Relaxed surfaces of IrSiNb6 (Pmna)

Miller indices refer to the conventional cell with roughly a = 5.1 Å, b = 7.2 Å, c = 7.2 Å. A slab's termination, or an adsorbate's site, needn't be the most stable one. Unless it was free, the lattice is the bulk crystal's, which may come from another functional.

A (010) slab (4 Ir, 24 Nb and 4 Si atoms), relaxed in r2SCAN with the first 12 atoms held:
32
Lattice="5.1216 0 0 0 7.2535 0 0 0 28.3612" pbc="T T F"
Nb 2.561 0.856 11.924
Nb 0 2.771 11.924
Nb 1.28 5.44 12.832
Nb 3.841 5.44 12.832
Nb 0 0.956 13.743
Nb 2.561 2.671 13.743
Si 2.561 0 14.619
Si 0 3.627 14.619
Nb 2.561 4.583 15.494
Nb 0 6.297 15.494
Nb 1.28 1.813 16.405
Nb 3.841 1.813 16.405
Si 0 3.763 7.672
Si 2.561 7.117 7.672
Nb 2.561 4.499 8.198
Nb 0 6.381 8.198
Nb 1.28 1.813 9.139
Nb 3.841 1.813 9.139
Nb 0 4.581 10.144
Nb 2.561 6.299 10.144
Ir 0 0.027 10.978
Ir 2.561 3.6 10.978
Nb 0 4.48 17.34
Nb 2.561 6.4 17.34
Ir 0 0.004 18.169
Ir 2.561 3.623 18.169
Nb 2.561 0.935 19.262
Nb 0 2.692 19.262
Nb 1.28 5.44 19.995
Nb 3.841 5.44 19.995
Nb 0 0.624 20.722
Nb 2.561 3.002 20.722

A (010) slab (8 Ir, 48 Nb and 8 Si atoms), relaxed in r2SCAN with the first 28 atoms held:
64
Lattice="5.1216 0 0 0 14.5069 0 0 0 29.2371" pbc="T T F"
Nb 2.561 0.856 11.924
Nb 0 2.771 11.924
Nb 2.561 8.109 11.924
Nb 0 10.024 11.924
Nb 1.28 5.44 12.832
Nb 3.841 5.44 12.832
Nb 1.28 12.694 12.832
Nb 3.841 12.694 12.832
Nb 0 0.956 13.743
Nb 2.561 2.671 13.743
Nb 0 8.209 13.743
Nb 2.561 9.924 13.743
Si 2.561 0 14.619
Si 0 3.627 14.619
Si 2.561 7.253 14.619
Si 0 10.88 14.619
Nb 2.561 4.583 15.494
Nb 0 6.297 15.494
Nb 2.561 11.836 15.494
Nb 0 13.551 15.494
Nb 1.28 1.813 16.405
Nb 3.841 1.813 16.405
Nb 1.28 9.067 16.405
Nb 3.841 9.067 16.405
Nb 0 4.482 17.313
Nb 2.561 6.398 17.313
Nb 0 11.736 17.313
Nb 2.561 13.651 17.313
Si 0 11.01 7.659
Si 2.561 14.377 7.659
Nb 2.561 11.744 8.153
Nb 0 13.644 8.153
Nb 2.561 4.231 8.557
Nb 0 6.649 8.557
Nb 1.283 1.688 9.238
Nb 3.838 1.688 9.238
Nb 1.278 9.192 9.238
Nb 3.844 9.192 9.238
Nb 0 4.526 9.965
Nb 2.561 6.354 9.965
Nb 0 11.874 10.142
Nb 2.561 13.513 10.142
Ir 0 0.01 11.017
Ir 2.561 3.636 11.031
Ir 0 7.244 11.031
Ir 2.561 10.871 11.017
Ir 2.561 3.633 18.231
Ir 0 7.247 18.231
Ir 2.561 10.908 18.214
Ir 0 14.479 18.214
Nb 0 2.653 19.079
Nb 2.561 8.227 19.079
Nb 2.561 0.925 19.245
Nb 0 9.955 19.245
Nb 1.28 12.694 19.948
Nb 3.841 12.694 19.948
Nb 1.28 5.44 20.089
Nb 3.841 5.44 20.089
Nb 0 0.887 20.879
Nb 2.561 2.912 20.923
Nb 0 7.968 20.923
Nb 2.561 9.993 20.879
Si 0 3.516 21.573
Si 2.561 7.364 21.573

A (011) slab (4 Ir, 24 Nb and 4 Si atoms), relaxed in r2SCAN with the first 14 atoms held:
32
Lattice="5.1216 0 0 0 10.2403 0 0 0 24.9805" pbc="T T F"
Ir 2.561 2.534 11.215
Nb 1.28 5.108 11.23
Nb 3.841 5.108 11.23
Si 2.561 7.654 11.215
Nb 1.28 10.199 11.2
Nb 3.841 10.199 11.2
Nb 0 2.577 12.47
Nb 0 7.595 12.51
Nb 2.561 6.38 13.721
Nb 2.561 8.95 13.728
Nb 2.561 1.22 13.822
Nb 2.561 3.789 13.829
Si 0 5.085 13.775
Ir 0 10.205 13.775
Nb 0 2.742 7.456
Si 0 0.033 8.691
Nb 2.561 1.325 8.672
Nb 2.561 3.795 8.698
Ir 0 4.991 8.729
Nb 2.561 6.355 8.775
Nb 2.561 8.965 8.816
Nb 0 7.676 9.731
Nb 0 2.464 9.946
Nb 0 7.618 15.048
Nb 0 2.601 15.281
Nb 1.271 5.122 16.223
Nb 3.85 5.122 16.223
Si 2.561 2.541 16.278
Nb 1.25 10.215 16.251
Nb 3.872 10.215 16.251
Ir 2.561 7.663 16.389
Nb 0 7.683 17.499

A (100) slab (8 Ir, 48 Nb and 8 Si atoms), relaxed in r2SCAN:
64
Lattice="7.2535 0 0 0 14.4571 0 0 0 25.0231" pbc="T T F"
Nb 5.509 1.561 7.509
Nb 1.745 12.896 7.509
Ir 0 0 8.648
Si 3.623 3.521 8.74
Si 3.63 10.936 8.74
Nb 2.771 0.873 8.764
Nb 0.891 2.686 8.827
Nb 6.259 4.406 8.777
Nb 4.421 6.256 8.761
Ir 0 7.229 8.836
Nb 2.832 8.201 8.761
Nb 0.994 10.051 8.777
Nb 6.363 11.771 8.827
Nb 4.482 13.584 8.764
Nb 1.744 5.379 9.692
Nb 5.509 9.078 9.692
Nb 5.433 1.853 9.999
Nb 1.82 12.605 9.999
Nb 4.561 4.506 11.241
Nb 6.387 6.319 11.202
Ir 3.627 7.229 11.167
Nb 0.867 8.139 11.202
Nb 2.692 9.951 11.241
Ir 3.627 0 11.271
Nb 0.849 0.929 11.266
Nb 2.647 2.742 11.268
Si 0.001 3.626 11.26
Si 7.252 10.832 11.26
Nb 4.607 11.716 11.268
Nb 6.404 13.528 11.266
Nb 1.8 5.434 12.431
Nb 5.454 9.023 12.431
Nb 5.426 1.794 12.592
Nb 1.827 12.663 12.592
Nb 2.76 0.91 13.821
Nb 0.934 2.722 13.783
Si 3.628 3.603 13.763
Nb 6.273 4.487 13.755
Nb 4.476 6.299 13.757
Ir 0 7.229 13.752
Nb 2.778 8.158 13.757
Nb 0.98 9.97 13.755
Si 3.626 10.854 13.763
Nb 6.319 11.735 13.783
Nb 4.493 13.547 13.821
Ir 0 0 13.856
Nb 1.807 5.376 15.025
Nb 5.447 9.081 15.025
Nb 5.371 1.849 15.331
Nb 1.882 12.608 15.331
Ir 3.627 0 16.187
Nb 2.633 2.822 16.246
Nb 4.518 4.543 16.196
Nb 2.736 9.914 16.196
Nb 4.621 11.635 16.246
Nb 0.795 0.973 16.262
Si 7.25 3.708 16.283
Nb 6.398 6.356 16.259
Nb 0.856 8.102 16.259
Si 0.004 10.749 16.283
Nb 6.459 13.485 16.262
Ir 3.627 7.229 16.375
Nb 1.882 5.668 17.514
Nb 5.371 8.789 17.514

A (101) slab (6 Ir, 36 Nb and 6 Si atoms), relaxed in r2SCAN with the first 16 atoms held:
48
Lattice="7.2286 0 0 0 8.8794 0 0 0 26.2844" pbc="T T F"
Nb 0.92 0.795 11.574
Nb 6.309 5.235 11.574
Si 3.614 1.494 12.067
Nb 1.828 3.714 12.067
Si 3.614 5.934 12.067
Nb 5.401 8.154 12.067
Nb 6.309 2.193 12.561
Nb 0.92 6.633 12.561
Nb 4.49 3.676 13.608
Nb 2.738 8.116 13.608
Ir 0 0.017 14.159
Nb 1.828 2.237 14.159
Ir 0 4.457 14.159
Nb 5.401 6.677 14.159
Nb 4.49 0.798 14.711
Nb 2.738 5.238 14.711
Nb 1.077 3.644 7.649
Nb 6.151 8.084 7.649
Nb 5.356 2.298 7.864
Nb 1.873 6.737 7.864
Si 3.595 0.035 8.06
Si 3.634 4.475 8.06
Nb 0.852 0.654 8.398
Nb 6.376 5.094 8.398
Nb 2.712 2.19 9.419
Nb 4.517 6.63 9.419
Nb 5.394 0.814 9.96
Ir 7.194 2.968 9.971
Nb 1.835 5.254 9.96
Ir 0.034 7.407 9.971
Nb 4.491 3.729 10.571
Nb 2.738 8.169 10.571
Nb 6.299 2.295 15.744
Nb 0.929 6.735 15.744
Si 3.605 2.977 16.221
Si 3.624 7.417 16.221
Nb 1.867 0.726 16.272
Nb 5.362 5.166 16.272
Nb 0.953 3.726 16.769
Nb 6.276 8.166 16.769
Nb 4.319 0.772 17.751
Nb 2.91 5.211 17.751
Ir 7.206 1.416 18.12
Ir 0.022 5.855 18.12
Nb 5.372 3.461 18.316
Nb 1.856 7.901 18.316
Nb 2.498 2.363 18.655
Nb 4.731 6.802 18.655

A (001) slab (8 Ir, 48 Nb and 8 Si atoms), relaxed in r2SCAN with the first 28 atoms held:
64
Lattice="7.2286 0 0 0 10.2431 0 0 0 29.1866" pbc="T T F"
Nb 1.828 1.28 11.874
Nb 1.828 3.841 11.874
Nb 1.828 6.402 11.874
Nb 1.828 8.963 11.874
Nb 4.49 2.561 12.731
Nb 4.49 7.682 12.731
Nb 6.309 0 12.832
Nb 6.309 5.122 12.832
Si 3.614 0 13.687
Ir 0 2.561 13.687
Si 3.614 5.122 13.687
Ir 0 7.682 13.687
Nb 0.92 0 14.543
Nb 0.92 5.122 14.543
Nb 2.738 2.561 14.643
Nb 2.738 7.682 14.643
Nb 5.401 1.28 15.501
Nb 5.401 3.841 15.501
Nb 5.401 6.402 15.501
Nb 5.401 8.963 15.501
Nb 2.738 0 16.358
Nb 2.738 5.122 16.358
Nb 0.92 2.561 16.458
Nb 0.92 7.682 16.458
Ir 0 0 17.314
Si 3.614 2.561 17.314
Ir 0 5.122 17.314
Si 3.614 7.682 17.314
Nb 3.08 2.561 7.582
Nb 3.08 7.682 7.582
Nb 5.368 1.296 8.477
Nb 5.368 3.825 8.477
Nb 5.368 6.418 8.477
Nb 5.368 8.947 8.477
Nb 2.641 0 9.038
Nb 2.641 5.122 9.038
Nb 1.045 2.561 9.183
Nb 1.045 7.682 9.183
Ir 0.031 0 10.024
Ir 0.031 5.122 10.024
Si 3.611 2.561 10.147
Si 3.611 7.682 10.147
Nb 6.331 2.561 10.915
Nb 6.331 7.682 10.915
Nb 4.476 0 11.004
Nb 4.476 5.122 11.004
Nb 4.551 0 18.248
Nb 6.243 2.561 18.192
Nb 4.551 5.122 18.248
Nb 6.243 7.682 18.192
Nb 1.831 1.273 19.06
Nb 1.831 3.848 19.06
Nb 1.831 6.395 19.06
Nb 1.831 8.97 19.06
Nb 6.357 0 20.11
Nb 4.371 2.561 20.078
Nb 6.357 5.122 20.11
Nb 4.371 7.682 20.078
Si 3.629 0 20.713
Ir 0.065 2.561 20.691
Si 3.629 5.122 20.713
Ir 0.065 7.682 20.691
Nb 1.118 0 21.546
Nb 1.118 5.122 21.546

A (113) slab (10 Ir, 60 Nb and 10 Si atoms), relaxed in r2SCAN:
80
Lattice="8.859 0 0 0.0235 14.484 0 0 0 24.2951" pbc="T T F"
Nb 3.831 2.562 7.651
Nb 8.302 4.664 7.735
Nb 3.782 9.798 7.661
Nb 8.266 11.973 7.675
Nb 0.566 1.641 7.929
Nb 4.968 5.378 7.953
Nb 0.569 9.135 8.002
Nb 5.044 12.768 7.99
Si 7.35 7.279 8.12
Si 2.912 14.455 8.128
Ir 7.348 0.005 8.175
Ir 2.948 7.348 8.189
Nb 6.615 2.862 8.495
Nb 2.32 4.475 8.543
Nb 6.771 10.026 8.538
Nb 2.276 11.648 8.51
Nb 0.766 6.377 9.425
Nb 5.157 0.936 9.483
Nb 5.239 8.198 9.566
Nb 0.81 13.535 9.599
Nb 2.188 1.83 9.96
Ir 8.853 3.623 10.048
Nb 6.574 5.469 10.019
Nb 6.619 12.617 10.015
Si 4.432 3.64 10.066
Nb 2.153 9.119 10.107
Ir 4.451 10.878 10.072
Si 8.872 10.88 10.112
Nb 8.146 0.942 10.627
Nb 3.76 6.314 10.596
Nb 8.157 8.168 10.56
Nb 3.713 13.615 10.612
Nb 6.643 2.712 11.551
Nb 2.211 4.531 11.59
Nb 2.222 11.791 11.609
Nb 6.67 9.987 11.678
Si 1.469 0.015 12.148
Ir 5.898 0.015 12.148
Nb 8.12 5.474 12.143
Ir 1.48 7.257 12.148
Si 5.91 7.257 12.148
Nb 8.137 12.685 12.142
Nb 3.683 1.829 12.153
Nb 3.7 9.04 12.152
Nb 5.15 4.527 12.617
Nb 0.739 2.723 12.686
Nb 0.75 9.983 12.705
Nb 5.176 11.802 12.744
Nb 8.107 0.9 13.683
Nb 3.663 6.347 13.735
Nb 8.06 8.2 13.699
Nb 3.674 13.572 13.668
Si 2.947 3.634 14.183
Ir 7.369 3.637 14.223
Nb 0.808 5.396 14.188
Ir 2.967 10.892 14.247
Si 7.388 10.875 14.23
Nb 5.201 1.898 14.28
Nb 5.246 9.046 14.276
Nb 0.773 12.684 14.335
Nb 2.151 0.98 14.696
Nb 6.581 6.316 14.729
Nb 6.663 13.579 14.812
Nb 2.194 8.137 14.87
Nb 0.685 2.867 15.785
Nb 5.049 4.488 15.757
Nb 0.641 10.039 15.752
Nb 5.205 11.653 15.8
Ir 4.448 0.026 16.12
Ir 0.013 7.167 16.106
Si 0.049 0.06 16.167
Si 4.47 7.235 16.175
Nb 6.776 1.746 16.305
Nb 2.392 5.379 16.293
Nb 6.852 9.137 16.342
Nb 2.395 12.874 16.366
Nb 3.554 2.541 16.62
Nb 8.038 4.717 16.634
Nb 3.518 9.851 16.56
Nb 7.988 11.952 16.644

A (110) slab (6 Ir, 36 Nb and 6 Si atoms), relaxed in r2SCAN:
48
Lattice="7.2535 0 0 0 8.859 0 0 0 26.2908" pbc="T T F"
Nb 6.191 0.933 7.617
Nb 1.14 5.249 7.562
Nb 1.743 2.061 7.921
Nb 5.425 6.431 7.937
Si 3.596 0.013 8.093
Ir 3.571 4.437 8.133
Nb 6.511 3.711 8.464
Nb 0.851 8.252 8.486
Nb 4.579 2.261 9.459
Nb 2.725 6.713 9.481
Nb 5.478 8.146 9.914
Si 7.247 1.512 10.05
Nb 1.796 3.607 10.033
Ir 0.013 5.916 9.99
Nb 2.664 0.792 10.549
Nb 4.484 5.224 10.58
Nb 6.302 3.697 11.579
Nb 0.863 8.141 11.555
Nb 5.428 0.749 12.072
Si 3.648 2.969 12.116
Nb 1.815 5.163 12.105
Ir 3.623 7.405 12.1
Nb 0.961 2.257 12.603
Nb 6.386 6.665 12.607
Nb 2.759 0.761 13.683
Nb 4.587 5.169 13.688
Ir 7.249 0.021 14.191
Nb 5.442 2.263 14.185
Si 0.021 4.457 14.175
Nb 1.802 6.677 14.219
Nb 2.675 3.729 14.712
Nb 4.49 8.144 14.736
Nb 0.857 2.202 15.711
Nb 6.291 6.633 15.742
Si 3.62 5.913 16.241
Ir 3.639 1.51 16.301
Nb 5.423 3.819 16.258
Nb 1.852 8.139 16.376
Nb 6.352 0.712 16.81
Nb 0.953 5.165 16.832
Nb 2.885 3.715 17.826
Nb 4.477 8.033 17.804
Ir 7.198 2.989 18.157
Si 7.223 7.413 18.198
Nb 1.798 0.994 18.354
Nb 5.37 5.364 18.37
Nb 4.767 2.176 18.729
Nb 2.564 6.492 18.674

A (131) slab (10 Ir, 60 Nb and 10 Si atoms), relaxed in r2SCAN:
80
Lattice="8.8794 0 0 0.0171 14.484 0 0 0 24.2523" pbc="T T F"
Nb 5.303 13.406 7.639
Nb 0.832 1.056 7.659
Nb 5.336 6.267 7.652
Nb 0.859 8.376 7.661
Nb 6.588 1.886 7.921
Nb 2.077 12.491 7.903
Nb 2.009 5.556 7.995
Nb 6.454 9.099 7.982
Si 4.429 3.626 8.116
Si 8.843 3.652 8.104
Ir 8.867 10.844 8.13
Ir 4.41 10.937 8.15
Nb 3.808 0.849 8.457
Nb 3.778 8.056 8.537
Nb 8.247 13.684 8.454
Nb 8.187 6.512 8.578
Nb 2.236 2.719 9.438
Nb 6.645 4.581 9.48
Nb 6.789 11.81 9.499
Nb 2.283 9.918 9.559
Ir 1.492 0.011 10.022
Ir 5.952 0.028 10.029
Nb 8.102 1.869 10.012
Nb 3.711 5.507 9.964
Nb 8.094 9.014 10.045
Nb 3.598 12.696 10.003
Si 1.492 7.282 10.072
Si 5.93 7.278 10.087
Nb 0.798 4.601 10.525
Nb 5.171 2.74 10.559
Nb 5.264 9.969 10.615
Nb 0.779 11.775 10.616
Nb 3.731 0.962 11.591
Nb 8.144 6.356 11.578
Nb 3.676 8.148 11.567
Nb 8.175 13.613 11.596
Nb 0.739 1.843 12.083
Ir 2.971 3.643 12.126
Ir 7.411 3.643 12.126
Si 2.98 10.885 12.126
Si 7.419 10.885 12.126
Nb 5.173 12.66 12.086
Nb 5.203 5.443 12.169
Nb 0.787 9.111 12.167
Nb 6.677 0.931 12.675
Nb 2.212 6.325 12.661
Nb 6.664 8.158 12.656
Nb 2.284 13.623 12.685
Nb 5.18 9.996 13.636
Nb 0.696 11.802 13.638
Nb 5.145 2.685 13.728
Nb 0.771 4.547 13.693
Si 0.012 0.009 14.165
Si 4.451 0.005 14.18
Nb 6.719 5.417 14.241
Ir 4.451 7.276 14.231
Ir 8.87 7.259 14.223
Nb 2.362 9.075 14.25
Nb 6.745 12.756 14.207
Nb 2.231 1.78 14.288
Nb 3.677 11.853 14.693
Nb 8.177 2.706 14.772
Nb 3.706 4.568 14.814
Nb 8.049 9.961 14.753
Nb 6.635 0.775 15.674
Nb 2.182 13.715 15.716
Nb 2.134 6.437 15.795
Nb 6.592 8.087 15.798
Si 5.979 3.635 16.148
Si 1.513 3.661 16.136
Ir 1.549 10.834 16.102
Ir 5.972 10.927 16.122
Nb 3.934 1.73 16.258
Nb 8.234 5.401 16.331
Nb 3.883 9.28 16.349
Nb 8.385 12.671 16.27
Nb 0.606 1.02 16.6
Nb 5.11 6.231 16.594
Nb 0.657 8.364 16.613
Nb 5.1 13.395 16.591

A (021) slab (8 Ir, 48 Nb and 8 Si atoms), relaxed in r2SCAN with the first 24 atoms held:
64
Lattice="5.1216 0 0 0 16.2081 0 0 0 28.1612" pbc="T T F"
Nb 1.28 7.255 11.857
Nb 3.841 7.255 11.857
Nb 2.561 0.343 12.326
Nb 0 4.371 12.277
Si 0 1.59 12.684
Ir 2.561 9.694 12.684
Nb 2.561 2.836 13.042
Nb 0 15.017 13.091
Nb 1.28 12.132 13.511
Nb 3.841 12.132 13.511
Nb 2.561 5.272 13.86
Nb 0 9.338 13.889
Ir 0 6.448 14.301
Si 2.561 14.552 14.301
Nb 0 3.557 14.714
Nb 2.561 7.624 14.743
Nb 1.28 0.763 15.092
Nb 3.841 0.763 15.092
Nb 0 14.087 15.512
Nb 2.561 10.059 15.561
Ir 2.561 3.202 15.919
Si 0 11.306 15.919
Nb 0 8.525 16.326
Nb 2.561 12.552 16.276
Nb 2.561 1.939 7.63
Ir 0 3.004 8.035
Nb 0 0.416 8.259
Nb 2.561 4.3 8.329
Nb 1.242 13.794 8.816
Nb 3.879 13.794 8.816
Nb 0 10.959 9.028
Nb 2.561 6.769 9.213
Ir 2.561 16.204 9.327
Si 0 8.077 9.504
Nb 0 5.268 9.717
Nb 2.561 9.292 9.878
Nb 1.286 2.433 10.365
Nb 3.835 2.433 10.365
Nb 2.561 11.675 10.595
Nb 0 15.858 10.688
Si 2.561 4.842 11.084
Ir 0 12.917 11.107
Nb 0 10.098 11.43
Nb 2.561 14.082 11.513
Nb 1.28 5.664 16.76
Nb 3.841 5.664 16.76
Nb 2.561 15.006 17.084
Nb 0 2.85 17.196
Ir 0 -0.001 17.514
Si 2.561 8.062 17.512
Nb 2.561 1.221 17.864
Nb 0 13.288 17.941
Nb 1.253 10.552 18.26
Nb 3.869 10.552 18.26
Nb 0 7.571 18.706
Nb 2.561 3.637 18.808
Si 0 4.822 19.086
Ir 2.561 12.907 19.203
Nb 2.561 6.132 19.371
Nb 0 1.94 19.688
Nb 1.262 15.349 19.828
Nb 3.86 15.349 19.828
Nb 0 12.521 20.258
Si 2.561 1.434 20.488

A (102) slab (8 Ir, 48 Nb and 8 Si atoms), relaxed in r2SCAN with the first 18 atoms held:
64
Lattice="7.2286 0 0 0 12.5513 0 0 0 26.6191" pbc="T T F"
Ir 0 0.012 11.83
Si 3.614 6.288 11.83
Nb 4.49 3.645 12.529
Nb 0.92 6.782 12.528
Nb 4.49 0.565 12.61
Nb 1.828 2.105 12.57
Nb 5.401 8.381 12.57
Nb 0.92 9.979 12.611
Ir 0 4.198 13.31
Si 3.614 10.474 13.31
Nb 1.828 0.015 14.05
Nb 5.401 6.291 14.05
Nb 2.738 7.831 14.009
Nb 6.309 10.968 14.008
Nb 6.309 1.613 14.091
Nb 2.738 4.75 14.09
Si 3.614 2.108 14.789
Ir 0 8.384 14.789
Ir 0.022 0.014 7.799
Nb 2.97 0.465 8.244
Nb 6.511 6.71 8.229
Nb 6.124 9.89 8.216
Nb 5.416 2.367 8.266
Nb 2.516 3.392 8.254
Nb 1.654 8.644 8.273
Ir 7.209 4.28 8.982
Si 3.615 10.449 9.034
Nb 5.388 0.067 9.592
Nb 0.997 1.569 9.627
Nb 4.382 4.679 9.618
Nb 1.835 6.409 9.607
Nb 4.633 7.822 9.557
Nb 0.875 10.921 9.568
Si 3.62 2.098 10.373
Ir 0 8.375 10.41
Nb 6.295 2.598 11.046
Nb 1.883 4.197 11.042
Nb 2.718 12.037 11.046
Nb 6.293 5.777 11.127
Nb 2.781 8.893 11.113
Nb 5.416 10.489 11.087
Nb 0.937 2.589 15.468
Nb 5.369 4.201 15.547
Nb 1.816 10.436 15.521
Nb 4.484 12.03 15.489
Nb 0.913 5.813 15.578
Nb 4.524 8.894 15.596
Ir 7.202 0.029 16.246
Si 3.619 6.277 16.224
Nb 2.665 0.573 17.047
Nb 5.411 2.026 17.031
Nb 2.806 3.711 16.956
Nb 6.218 6.817 16.994
Nb 1.842 8.32 17.019
Nb 6.344 10.03 17.061
Ir 0.003 4.178 17.638
Si 3.623 10.491 17.596
Nb 1.921 5.987 18.31
Nb 4.206 7.814 18.336
Nb 1.074 11.231 18.252
Nb 0.827 1.848 18.424
Nb 4.714 4.836 18.398
Nb 5.361 12.434 18.414
Si 3.596 2.127 18.952

A (012) slab (8 Ir, 48 Nb and 8 Si atoms), relaxed in r2SCAN with the first 24 atoms held:
64
Lattice="5.1216 0 0 0 16.1747 0 0 0 27.3029" pbc="T T F"
Nb 0 0.332 11.435
Nb 2.561 4.414 11.456
Ir 0 3.208 11.809
Ir 2.561 11.296 11.809
Nb 2.561 2.002 12.161
Nb 0 6.084 12.182
Nb 1.28 8.849 12.61
Nb 3.841 8.849 12.61
Nb 0 11.734 12.986
Nb 2.561 15.738 12.968
Si 2.561 6.439 13.43
Si 0 14.526 13.43
Nb 0 1.144 13.873
Nb 2.561 13.314 13.891
Nb 1.28 4.029 14.249
Nb 3.841 4.029 14.249
Nb 0 6.793 14.677
Nb 2.561 10.875 14.698
Ir 2.561 1.582 15.051
Ir 0 9.669 15.051
Nb 2.561 8.463 15.403
Nb 0 12.545 15.424
Nb 1.28 15.31 15.852
Nb 3.841 15.31 15.852
Nb 0 4.379 7.494
Nb 2.561 0.564 7.698
Nb 1.249 7.191 7.953
Nb 3.873 7.191 7.953
Nb 0 9.93 8.183
Nb 2.561 14.236 8.298
Ir 2.561 4.775 8.542
Ir 0 12.818 8.694
Nb 0 15.689 8.854
Nb 2.561 11.805 9.036
Nb 1.272 2.349 9.401
Nb 3.85 2.349 9.401
Nb 2.561 9.313 9.664
Nb 0 5.226 9.784
Si 0 8.069 10.231
Si 2.561 16.15 10.245
Nb 2.561 6.866 10.631
Nb 0 10.802 10.593
Nb 1.288 13.781 11.019
Nb 3.833 13.781 11.019
Nb 2.561 6.029 16.237
Nb 0 2.058 16.262
Si 0 4.796 16.646
Si 2.561 12.918 16.665
Nb 2.561 3.569 17.033
Nb 0 7.641 17.098
Nb 1.281 10.491 17.443
Nb 3.841 10.491 17.443
Nb 2.561 1.166 17.97
Nb 0 13.399 17.997
Ir 0 0.066 18.164
Ir 2.561 8.064 18.301
Nb 2.561 14.86 18.576
Nb 0 2.93 18.789
Nb 1.265 5.65 18.946
Nb 3.856 5.65 18.946
Nb 2.561 12.296 19.286
Nb 0 8.656 19.39
Si 2.561 3.368 19.636
Si 0 11.355 19.654

A (120) slab (8 Ir, 48 Nb and 8 Si atoms), relaxed in r2SCAN with the first 24 atoms held:
64
Lattice="7.2535 0 0 0 12.5369 0 0 0 25.8764" pbc="T T F"
Ir 0 0.017 11.104
Si 3.627 6.285 11.104
Nb 0.856 2.639 11.829
Nb 5.44 4.209 11.825
Nb 0.956 5.78 11.82
Nb 4.583 8.882 11.865
Nb 1.813 10.453 11.859
Nb 4.482 12.023 11.855
Ir 3.627 2.109 12.58
Si 0 8.377 12.58
Nb 1.813 0.009 13.336
Nb 6.398 1.579 13.332
Nb 2.771 4.731 13.305
Nb 5.44 6.301 13.302
Nb 2.671 7.872 13.296
Nb 6.297 10.975 13.341
Ir 0 4.201 14.057
Si 3.627 10.47 14.057
Nb 4.583 0.53 14.818
Nb 1.813 2.101 14.812
Nb 4.482 3.671 14.808
Nb 0.856 6.824 14.782
Nb 5.44 8.393 14.778
Nb 0.956 9.965 14.773
Nb 2.37 9.006 7.507
Nb 5.307 10.114 7.544
Nb 6.222 2.913 7.567
Nb 1.653 3.949 7.559
Nb 6.644 5.836 7.58
Nb 3.015 12.035 7.586
Ir 7.206 8.394 8.233
Si 3.647 2.13 8.282
Nb 5.389 12.508 8.825
Nb 0.887 1.674 8.897
Nb 4.636 4.752 8.909
Nb 1.822 6.178 8.898
Nb 4.391 7.856 8.864
Nb 0.986 11.038 8.883
Si 7.251 4.227 9.689
Ir 3.624 10.421 9.683
Nb 2.759 0.564 10.348
Nb 5.487 2.107 10.306
Nb 2.679 3.702 10.327
Nb 6.294 6.786 10.354
Nb 1.815 8.346 10.385
Nb 6.399 9.962 10.361
Si 0.016 0.004 15.534
Ir 3.619 6.306 15.536
Nb 6.356 2.564 16.283
Nb 1.849 4.243 16.315
Nb 6.292 5.756 16.297
Nb 2.841 8.855 16.276
Nb 5.462 10.569 16.259
Nb 2.634 12.029 16.266
Si 3.607 2.129 16.851
Ir 0.039 8.349 16.913
Nb 5.436 0.23 17.628
Nb 1.053 1.446 17.628
Nb 4.389 4.699 17.639
Nb 0.721 10.809 17.645
Nb 1.744 6.482 17.701
Nb 4.86 7.875 17.714
Ir 3.568 10.458 18.108
Si 0.001 4.171 18.191

A (112) slab (8 Ir, 48 Nb and 8 Si atoms), relaxed in r2SCAN with the first 28 atoms held:
64
Lattice="8.859 0 0 -2.9373 11.0665 0 0 0 25.1316" pbc="T T F"
Nb 3.666 0.419 10.496
Nb 2.232 5.934 10.512
Ir 1.48 8.709 10.504
Si 5.91 8.709 10.504
Nb 6.628 4.139 10.802
Nb -0.75 6.972 10.879
Nb 5.144 6.122 11.483
Nb 3.664 3.42 11.558
Si 1.469 1.598 11.873
Ir 5.898 1.598 11.873
Nb 0.751 4.356 11.881
Nb -0.751 9.907 11.865
Nb 5.195 10.842 12.189
Nb 3.715 8.14 12.263
Nb 0.75 7.291 12.868
Nb 2.231 10.124 12.945
Si 2.949 5.553 13.243
Ir 7.379 5.553 13.243
Nb 6.627 8.329 13.235
Nb -0.729 2.778 13.251
Nb 3.667 0.982 13.541
Nb 5.148 3.816 13.618
Nb 2.183 2.966 14.222
Nb 0.703 0.264 14.297
Nb 6.649 1.2 14.62
Nb 5.147 6.751 14.605
Ir 0 9.508 14.612
Si 4.43 9.508 14.612
Nb 0.538 2.187 7.495
Nb 2.182 5.057 7.789
Nb 5.284 9.379 7.923
Si 2.87 0.77 7.969
Ir 7.295 0.822 7.965
Nb 6.792 3.738 7.957
Nb 2.095 10.234 8.057
Nb 0.805 7.308 8.235
Nb 6.525 6.62 8.776
Nb -0.678 9.217 8.825
Nb 5.118 2.031 9.108
Ir -0.033 4.773 9.069
Nb 3.755 7.565 9.117
Si 4.469 4.757 9.214
Nb 2.183 2.924 9.425
Nb 0.745 0.157 9.588
Nb 3.639 10.402 10.135
Nb 8.123 2.212 10.258
Nb 2.318 7.704 14.948
Nb 0.741 4.962 14.955
Nb 6.719 4.143 15.636
Nb -0.714 6.969 15.676
Si -0.008 2.407 15.916
Ir 4.325 2.343 15.971
Nb 3.682 5.098 15.973
Nb 2.255 10.561 16.009
Nb -2.308 8.999 16.231
Nb 2.319 0.701 16.358
Nb 5.114 10.991 16.874
Ir 5.968 6.337 17.049
Nb 3.847 8.215 17.024
Nb 0.576 8.9 17.126
Si 1.588 6.324 17.17
Nb 1.981 3.595 17.282
Nb 6.408 2.035 17.351
Nb -0.532 4.69 17.556
